Relaxed structures: Fm-3m Al(100) on Pnma LaInO3(100)

6 cells of Al(100) on 1 of LaInO3(100), with [011] along [001]; the film is strained by +1.7% and −2.5% in the plane and +0.6% along its normal. The learned potential PET-MAD placed the film on the substrate, for up to three pairs of terminations. DFT then relaxed up to 6 Å on each side of the interface, with the rest of the substrate held and the rest of the film rigid, and the same atoms of each slab alone.

The interface (Al36In14La14O42), relaxed in r2SCAN+rVV10:
106
Lattice="5.7234 0 0 0 8.2268 0 0 0 44.8" pbc="T T F"
O 3.78 0.142 6.703
O 3.778 3.973 6.701
O 0.653 2.057 7.295
La 3.011 6.172 7.361
In 5.638 0.11 7.644
In 5.637 4.004 7.643
O 5.314 6.168 7.736
La 2.931 2.059 7.767
O 1.694 4.598 8.709
O 1.693 7.744 8.71
O 4.659 0.428 9.496
O 4.656 3.676 9.492
O 2.215 2.056 10.229
La 0.122 6.171 10.189
In 2.838 0.021 10.528
In 2.838 4.093 10.529
O 3.464 6.17 10.698
La 5.637 2.055 10.904
O 1.121 4.61 11.729
O 1.121 7.731 11.729
O 3.982 0.496 12.341
O 3.982 3.617 12.341
O 0.654 2.057 13.249
La 2.772 6.17 13.202
In 0 0 13.52
In 0 4.113 13.52
La 2.951 2.057 13.838
O 5.069 6.17 13.79
O 1.741 4.61 14.699
O 1.741 7.731 14.699
O 4.603 0.496 15.311
O 4.603 3.617 15.311
O 2.208 2.057 16.22
La 0.089 6.17 16.172
In 2.862 0 16.49
In 2.862 4.113 16.49
La 5.634 2.057 16.808
O 3.516 6.17 16.761
O 1.121 4.61 17.669
O 1.121 7.731 17.669
O 3.982 0.496 18.281
O 3.982 3.617 18.281
La 2.772 6.17 19.142
O 0.654 2.057 19.19
In 0 0 19.46
In 0 4.113 19.46
O 5.069 6.17 19.731
La 2.951 2.057 19.779
O 1.741 4.61 20.64
O 1.741 7.731 20.64
O 4.606 0.491 21.234
O 4.605 3.623 21.233
La 0.113 6.171 22.144
O 2.266 2.058 22.226
In 2.862 4.131 22.394
In 2.862 8.211 22.394
O 3.525 6.171 22.595
La 5.659 2.058 22.718
O 1.166 4.655 23.727
O 1.165 7.689 23.727
O 4.043 0.369 24.158
O 4.043 3.747 24.158
O 0.717 2.058 24.935
La 2.799 6.173 24.926
La 2.96 2.058 25.335
In 5.706 0.065 25.659
In 5.706 4.054 25.658
O 4.973 6.174 26.05
O 1.969 4.748 26.757
O 1.969 7.606 26.755
Al 4.801 6.176 27.925
Al 1.931 6.178 28.017
Al 1.949 0.707 28.124
Al 1.95 3.42 28.124
Al 4.755 0.744 28.181
Al 4.755 3.382 28.181
Al 0.497 4.819 30.023
Al 3.35 4.824 30.04
Al 0.497 7.537 30.023
Al 3.35 7.532 30.04
Al 0.496 2.064 30.12
Al 3.316 2.064 30.205
Al 1.911 0.679 32.139
Al 4.791 0.68 32.101
Al 1.912 3.452 32.139
Al 4.791 3.45 32.1
Al 1.936 6.178 32.105
Al 4.79 6.179 32.056
Al 0.5 2.065 34.123
Al 3.361 2.065 34.123
Al 0.5 4.807 34.123
Al 3.361 4.807 34.123
Al 0.5 7.55 34.123
Al 3.361 7.55 34.123
Al 1.931 0.692 36.144
Al 4.792 0.692 36.144
Al 1.931 3.434 36.144
Al 4.792 3.434 36.144
Al 1.931 6.177 36.144
Al 4.792 6.177 36.144
Al 0.5 2.063 38.179
Al 3.362 2.063 38.179
Al 0.5 4.805 38.179
Al 3.362 4.805 38.179
Al 0.5 7.548 38.179
Al 3.362 7.548 38.179

The strained slab of Fm-3m Al(100) alone (Al36), relaxed in r2SCAN+rVV10:
36
Lattice="5.7234 0 0 0 8.2268 0 0 0 24" pbc="T T F"
Al 1.913 0.698 6.934
Al 4.775 0.698 6.934
Al 1.913 3.44 6.934
Al 4.774 3.44 6.934
Al 1.914 6.182 6.933
Al 4.776 6.181 6.933
Al 0.481 2.068 8.967
Al 3.343 2.068 8.968
Al 0.481 4.811 8.967
Al 3.343 4.811 8.967
Al 0.481 7.553 8.967
Al 3.343 7.553 8.967
Al 1.912 0.698 10.986
Al 4.774 0.698 10.986
Al 1.913 3.44 10.986
Al 4.774 3.44 10.986
Al 1.912 6.182 10.986
Al 4.774 6.182 10.986
Al 0.482 2.07 13.012
Al 3.344 2.07 13.012
Al 0.482 4.812 13.012
Al 3.344 4.812 13.012
Al 0.482 7.555 13.012
Al 3.344 7.555 13.012
Al 1.913 0.697 15.032
Al 4.775 0.697 15.032
Al 1.913 3.439 15.032
Al 4.775 3.439 15.032
Al 1.913 6.182 15.032
Al 4.775 6.182 15.032
Al 0.482 2.068 17.067
Al 3.344 2.068 17.067
Al 0.482 4.81 17.067
Al 3.344 4.81 17.067
Al 0.482 7.553 17.067
Al 3.344 7.553 17.067
